Relaxed surfaces of AgGa3 (Pm-3m)

Miller indices refer to the conventional cell with roughly a = 4.1 Å. A slab's termination, or an adsorbate's site, needn't be the most stable one. Unless it was free, the lattice is the bulk crystal's, which may come from another functional.

A (221) slab (16 Ag and 48 Ga atoms), relaxed in r2SCAN with the first 24 atoms held:
64
Lattice="9.245 0 0 -3.698 11.094 0 0 0 24.7363" pbc="T T F"
Ga 4.623 0 10.645
Ga 3.698 2.774 10.645
Ga 2.774 5.547 10.645
Ga 1.849 8.321 10.645
Ag 1.849 0.616 11.335
Ga 0.925 3.39 11.335
Ag 0 6.163 11.335
Ga -0.925 8.937 11.335
Ga 8.321 1.233 12.024
Ga 7.396 4.006 12.024
Ga 6.472 6.78 12.024
Ga 5.547 9.553 12.024
Ag 5.547 1.849 12.713
Ga 4.623 4.623 12.713
Ag 3.698 7.396 12.713
Ga 2.774 10.17 12.713
Ga 2.774 2.465 13.402
Ga 1.849 5.239 13.402
Ga 0.925 8.012 13.402
Ga 0 10.786 13.402
Ga 0.925 0.308 14.091
Ag 0 3.082 14.091
Ga -0.925 5.855 14.091
Ag -1.849 8.629 14.091
Ga 5.645 4.268 7.108
Ga 4.167 9.366 7.483
Ga 6.404 0.889 7.648
Ga 4.848 6.782 7.646
Ga 4.106 2.071 8
Ag 7.894 3.295 8.025
Ga 8.968 0.719 8.089
Ag 3.169 4.558 8.067
Ga 2.119 7.035 8.193
Ag 1.563 9.592 8.16
Ga -1.889 6.003 8.306
Ga -0.853 10.973 8.573
Ga 1.423 2.489 8.823
Ga -0.675 8.2 8.756
Ga 0.532 4.999 8.919
Ag -2.991 9.697 9.356
Ga 6.448 2.228 10.094
Ag 5.568 4.935 10.075
Ga 4.622 7.669 10.135
Ag 3.603 10.604 10.117
Ga 4.674 9.172 14.544
Ga 7.498 0.829 14.576
Ga 6.534 3.72 14.551
Ga 5.592 6.431 14.57
Ga 4.877 1.75 15.784
Ga 2.19 2.409 16.018
Ga 1.403 5.243 15.994
Ga 0.395 7.955 16.037
Ga -0.73 10.61 16.004
Ga 3.179 7.358 16.194
Ag 1.781 10.147 16.654
Ga -0.318 3.128 16.792
Ag 3.782 4.357 16.758
Ga -2.363 8.546 16.755
Ag -1.034 5.839 16.913
Ag 0.664 0.475 16.985
Ga 4.389 9.571 17.123
Ga 7.205 1.058 17.155
Ga 6.351 3.74 17.15
Ga 5.514 6.342 17.178

A (221) slab (8 Ag and 24 Ga atoms), relaxed in r2SCAN with the first 10 atoms held:
32
Lattice="5.8471 0 0 2.9235 8.7706 0 0 0 25.4253" pbc="T T F"
Ga 1.462 4.385 11.335
Ga 4.385 4.385 11.335
Ga 2.924 1.949 12.024
Ag 5.847 1.949 12.024
Ga 4.385 8.283 12.713
Ga 7.309 8.283 12.713
Ga 2.924 5.847 13.402
Ag 5.847 5.847 13.402
Ga 1.462 3.411 14.091
Ga 4.385 3.411 14.091
Ga 3.418 1.153 7.785
Ga 8.037 7.949 7.961
Ag 1.999 3.313 8.386
Ag 4.778 7.617 8.441
Ga 3.876 5.166 8.616
Ga 6.831 5.691 8.6
Ga 5.287 2.957 9.147
Ga 1.452 1.073 9.806
Ga 4.354 0.544 10.228
Ag 2.935 6.919 10.697
Ga 5.801 6.784 10.856
Ga 5.843 1.031 14.567
Ag 2.987 0.858 14.732
Ga 4.348 7.259 15.192
Ga 7.274 6.7 15.655
Ga 5.273 4.819 16.284
Ga 1.058 2.041 16.846
Ga 3.908 2.594 16.83
Ag 4.844 0.157 16.988
Ag 2.004 4.444 17.014
Ga 5.189 8.545 17.466
Ga 3.44 6.606 17.631

A (110) slab (10 Ag and 30 Ga atoms), relaxed in r2SCAN with the first 16 atoms held:
40
Lattice="7.1612 0 0 2.3871 6.7516 0 0 0 27.5559" pbc="T T F"
Ga 0 0 11.585
Ag 2.387 1.688 11.585
Ga 4.774 3.376 11.585
Ag 7.161 5.064 11.585
Ga 4.774 0.844 13.047
Ga 7.161 2.532 13.047
Ga 2.387 4.22 13.047
Ga 4.774 5.908 13.047
Ag 0 0 14.509
Ga 2.387 1.688 14.509
Ag 4.774 3.376 14.509
Ga 7.161 5.064 14.509
Ga 4.774 0.844 15.971
Ga 7.161 2.532 15.971
Ga 2.387 4.22 15.971
Ga 4.774 5.908 15.971
Ga 7.76 2.955 7.109
Ga 4.475 0.633 7.396
Ga 2.653 4.408 7.667
Ga 4.76 5.898 7.657
Ag 7.099 0.464 7.799
Ag 5.191 3.163 7.799
Ga 2.436 1.747 8.8
Ga 7.233 5.09 8.8
Ga 7.099 2.488 10.096
Ga 4.857 0.902 10.185
Ga 2.367 4.206 10.288
Ga 4.671 5.835 10.276
Ga 0.157 0.028 17.344
Ga 4.853 3.514 17.344
Ag 2.064 2.214 17.789
Ag 7.549 4.583 17.789
Ga 5.923 6.72 18.324
Ga 6.847 2.31 19.346
Ag 4.209 2.358 19.664
Ag 8.4 6.558 19.664
Ga 3.846 5.252 19.806
Ga 1.832 1.054 20.414
Ga 6.379 4.752 20.414
Ga 1.748 3.768 20.467

A (211) slab (14 Ag and 42 Ga atoms), relaxed in r2SCAN with the first 20 atoms held:
56
Lattice="7.1612 0 0 0 11.6941 0 0 0 26.2153" pbc="T T F"
Ag 4.774 0 11.42
Ga 4.774 2.924 11.42
Ag 4.774 5.847 11.42
Ga 4.774 8.771 11.42
Ga 0 1.462 12.264
Ga 0 4.385 12.264
Ga 0 7.309 12.264
Ga 0 10.232 12.264
Ga 2.387 0 13.108
Ag 2.387 2.924 13.108
Ga 2.387 5.847 13.108
Ag 2.387 8.771 13.108
Ga 4.774 1.462 13.952
Ga 4.774 4.385 13.952
Ga 4.774 7.309 13.952
Ga 4.774 10.232 13.952
Ag 0 0 14.796
Ga 0 2.924 14.796
Ag 0 5.847 14.796
Ga 0 8.771 14.796
Ga 0.749 1.156 7.556
Ga 0.779 10.367 7.777
Ga 2.828 2.571 8.372
Ag 0.226 7.88 8.352
Ga 2.821 8.77 8.356
Ag 0.238 3.59 8.477
Ag 2.37 5.815 8.477
Ag 3.487 11.542 8.54
Ga 5.429 1.67 8.814
Ga 4.842 7.063 8.834
Ga 5.424 9.747 8.943
Ga 4.78 4.325 8.955
Ga 7.095 5.774 9.878
Ga 0.032 11.683 10.027
Ga 2.269 4.159 10.65
Ga 2.296 1.362 10.727
Ga 2.252 10.181 10.668
Ga 2.337 7.36 10.757
Ga 2.579 1.335 15.518
Ga 2.371 4.218 15.495
Ga 2.397 7.348 15.499
Ga 2.435 10.302 15.463
Ga 4.72 5.18 16.604
Ag 5.555 7.722 16.736
Ga 6.134 10.357 16.965
Ga 6.802 1.247 17.21
Ga 7.105 3.926 17.301
Ga 0.673 6.402 17.502
Ga 4.066 0.283 17.651
Ga 3.476 9.473 17.687
Ag 4.723 2.823 17.825
Ga 2.103 1.993 18.135
Ga 3.281 6.981 18.067
Ag 2.448 4.509 18.255
Ag 1.382 11.161 18.268
Ga 0.604 8.727 18.455

A (210) slab (14 Ag and 42 Ga atoms), relaxed in r2SCAN with the first 20 atoms held:
56
Lattice="8.269 0 0 0 9.245 0 0 0 27.343" pbc="T T F"
Ga 0 0.925 11.823
Ga 4.135 0.925 11.823
Ga 2.067 5.547 11.823
Ga 6.202 5.547 11.823
Ag 0 3.698 12.747
Ag 4.135 3.698 12.747
Ga 2.067 8.321 12.747
Ga 6.202 8.321 12.747
Ga 2.067 1.849 13.672
Ga 6.202 1.849 13.672
Ga 0 6.472 13.672
Ga 4.135 6.472 13.672
Ag 0 0 14.596
Ag 4.135 0 14.596
Ga 2.067 4.623 14.596
Ga 6.202 4.623 14.596
Ga 0 2.774 15.521
Ga 4.135 2.774 15.521
Ga 2.067 7.396 15.521
Ga 6.202 7.396 15.521
Ga 4.393 8.811 8.03
Ag 4.105 2.184 8.109
Ga 6.095 4.045 8.133
Ag 6.961 1.553 8.292
Ga 1.426 1.71 8.331
Ga 2.398 7.135 8.276
Ga 2.287 4.27 8.443
Ag 0.077 5.822 8.394
Ga 0.008 8.494 8.414
Ga 5.861 6.69 8.532
Ga 8.241 3.673 9.872
Ga 4.27 4.663 10.055
Ga 6.206 9.086 10.219
Ga 2.08 9.189 10.216
Ag 4.039 7.324 10.607
Ga 6.026 2.67 10.847
Ag 8.251 7.157 10.916
Ga 2.167 2.69 10.978
Ga 6.302 1.008 16.365
Ag 4.116 5.786 16.427
Ga 1.892 1.028 16.496
Ag 8.173 5.619 16.736
Ga 6.215 3.754 17.128
Ga 2.072 3.857 17.124
Ga 0.135 8.28 17.288
Ga 4.106 0.025 17.471
Ga 1.727 6.253 18.811
Ga 4.142 4.449 18.929
Ag 4.212 7.122 18.949
Ga 6.421 8.673 18.9
Ga 5.561 1.988 19.013
Ag 2.827 2.145 19.051
Ga 6.533 5.808 19.067
Ag 8.24 1.514 19.234
Ga 1.96 8.898 19.21
Ga 0.259 4.132 19.313
